Relaxed structures from a DFT study of the aqueous cleavage of the Si-O bond of Si(OSiH3)2(NH2)-OSiH3 (a cluster model of silicon oxynitride) by HF with H3O⁺; 3 further explicit waters, its parts already together

They can include metastable forms and fragments. Learned potentials proposed many of the starting structures.

The reactants' complex (1 F, 21 H, 1 N, 7 O and 4 Si atoms, charge +1, singlet), relaxed in B3LYP-D4 in a continuum of water:
34
pbc="F F F"
N -1.201 -0.461 -0.629
Si -0.582 1.229 -0.746
O -1.867 2.137 -1.016
Si -2.796 3.501 -1.137
O 0.135 1.538 0.657
Si -0.006 2.122 2.209
O 0.451 1.235 -1.964
Si 1.932 1.096 -2.693
F -1.608 -0.833 2.087
O 0.443 -1.981 2.418
O 0.357 -4.182 0.764
O 2.362 -0.795 0.927
O 0.976 -2.169 -1.018
H -1.967 -0.656 -1.286
H -0.437 -1.157 -0.827
H -2.479 4.398 -0.003
H -4.214 3.084 -1.089
H -2.495 4.17 -2.423
H 0.619 1.147 3.125
H -1.436 2.322 2.532
H 0.715 3.414 2.269
H 2.029 2.152 -3.723
H 2.991 1.265 -1.673
H 2.024 -0.243 -3.315
H -0.686 -1.348 2.25
H 1.249 -2.442 -1.906
H 0.385 -2.828 1.911
H 1.165 -1.47 1.958
H -0.497 -4.631 0.655
H 0.996 -4.891 0.94
H 2.198 0.153 0.81
H -1.546 -0.666 0.334
H 0.79 -2.994 -0.512
H 2 -1.215 0.113

The products' complex (1 F, 21 H, 1 N, 7 O and 4 Si atoms, charge +1, singlet), relaxed in B3LYP-D4 in a continuum of water:
34
pbc="F F F"
N 1.032 2.868 -0.311
Si 1.407 0.974 -0.552
O 0.875 0.708 0.978
Si 0.375 -0.378 2.102
O 2.982 1.387 -0.813
Si 4.393 0.602 -1.153
O -2.222 0.547 -0.75
Si -3.061 1.56 0.274
F 1.745 -0.701 -0.848
O 0.117 -2.822 -1.211
O -2.868 -2.646 1.825
O 0.263 1.001 -1.778
O -2.222 -2.034 -0.599
H 1.259 3.414 -1.148
H 0.053 3.065 -0.085
H -1.079 -0.197 2.329
H 1.103 -0.111 3.366
H 0.63 -1.772 1.67
H 4.309 -0.095 -2.46
H 4.722 -0.378 -0.09
H 5.455 1.633 -1.215
H -3.85 0.682 1.165
H -3.965 2.443 -0.501
H -2.108 2.389 1.051
H 1.591 3.258 0.454
H 0.744 -2.08 -1.06
H 0.422 -3.538 -0.631
H -1.266 -2.365 -0.82
H -2.446 -2.286 0.365
H -2.223 -1.02 -0.661
H 0.258 0.212 -2.343
H -2.265 -3.294 2.224
H -1.368 0.832 -1.165
H -2.792 -1.857 2.388

An intermediate (1 F, 21 H, 1 N, 7 O and 4 Si atoms, charge +1, singlet), relaxed in B3LYP-D4 in a continuum of water:
34
pbc="F F F"
N -1.231 1.734 0.516
Si -0.482 0.642 -0.901
O -1.36 -0.652 -0.322
Si -1.593 -2.16 -0.996
O -1.169 1.691 -1.974
Si -1.257 1.821 -3.618
O 1.039 0.949 -0.29
Si 2.536 0.619 -0.949
F 0.178 -0.322 -2.171
O 1.852 -2.526 1.407
O -1.852 -0.915 2.449
O 0.641 -0.926 3.043
O 1.38 1.455 2.454
H -2.251 1.794 0.434
H -0.879 2.696 0.467
H -2.571 -2.839 -0.114
H -2.146 -2.051 -2.363
H -0.328 -2.931 -1.005
H 0.093 1.979 -4.209
H -2.064 3.028 -3.91
H -1.921 0.633 -4.206
H 2.778 -0.837 -1.035
H 2.667 1.246 -2.283
H 3.516 1.224 -0.016
H -1.034 1.397 1.463
H 1.48 -2.511 0.51
H 2.783 -2.275 1.294
H 1.337 1.424 1.473
H -0.365 -0.955 2.832
H 1.114 -1.549 2.388
H 2.301 1.668 2.672
H -1.838 -0.838 1.47
H 0.968 0.029 2.849
H -2.323 -1.741 2.643

An intermediate (1 F, 21 H, 1 N, 7 O and 4 Si atoms, charge +1, singlet), relaxed in B3LYP-D4 in a continuum of water:
34
pbc="F F F"
N 2.575 0.869 0.009
Si 0.82 0.138 0.329
O 1.489 -1.028 1.368
Si 0.964 -1.931 2.623
O 0.873 -0.821 -1.077
Si 1.401 -2.322 -1.46
O 0.134 1.448 -0.87
Si -0.068 1.183 -2.535
F 0.602 1.307 1.515
O -2.148 -1.997 -0.962
O -1.298 3.307 0.1
O -0.914 -0.387 0.673
O -2.598 1.428 1.648
H 2.565 1.732 -0.543
H 3.039 1.094 0.895
H 2.147 -2.574 3.248
H 0.029 -2.999 2.184
H 0.276 -1.104 3.649
H 1.029 -2.574 -2.874
H 0.789 -3.368 -0.606
H 2.879 -2.411 -1.332
H 1.239 0.946 -3.175
H -1.045 0.116 -2.821
H -0.619 2.476 -3.007
H 3.188 0.212 -0.482
H -3.069 -2.163 -0.702
H -2.204 -1.622 -1.856
H -2.546 1.511 2.615
H -3.537 1.267 1.456
H -0.822 3.957 0.64
H -1.395 -0.991 0.022
H -1.837 2.778 0.734
H -1.56 0.278 1.049
H -0.38 2.246 -0.456

An intermediate (1 F, 21 H, 1 N, 7 O and 4 Si atoms, charge +1, singlet), relaxed in B3LYP-D4 in a continuum of water:
34
pbc="F F F"
N -1.589 1.608 -1.682
Si -0.498 0.69 -0.351
O -1.71 0.972 0.836
Si -2.198 2.269 1.703
O 0.37 2.139 -0.105
Si 1.743 2.582 0.652
O 0.457 -0.31 0.752
Si 0.036 -0.813 2.274
F 0.456 0.15 -1.635
O 2.165 -2.743 -1.984
O 2.652 -1.221 -0.067
O -1.591 -0.865 -0.807
O -0.485 -3.183 -1.503
H -1.852 2.551 -1.38
H -2.456 1.111 -1.898
H -3.33 1.843 2.562
H -2.664 3.359 0.804
H -1.124 2.814 2.57
H 1.933 4.041 0.452
H 2.927 1.87 0.095
H 1.695 2.308 2.112
H -0.13 0.316 3.218
H -1.201 -1.629 2.252
H 1.161 -1.66 2.741
H -1.081 1.717 -2.565
H 2.483 -1.868 -0.887
H 1.21 -2.979 -1.866
H 2.655 -3.579 -1.929
H -0.586 -3.826 -0.781
H 1.73 -0.823 0.243
H -2.273 -1.067 -0.146
H -0.971 -3.569 -2.252
H -1.145 -1.724 -1.06
H 3.211 -0.482 -0.367
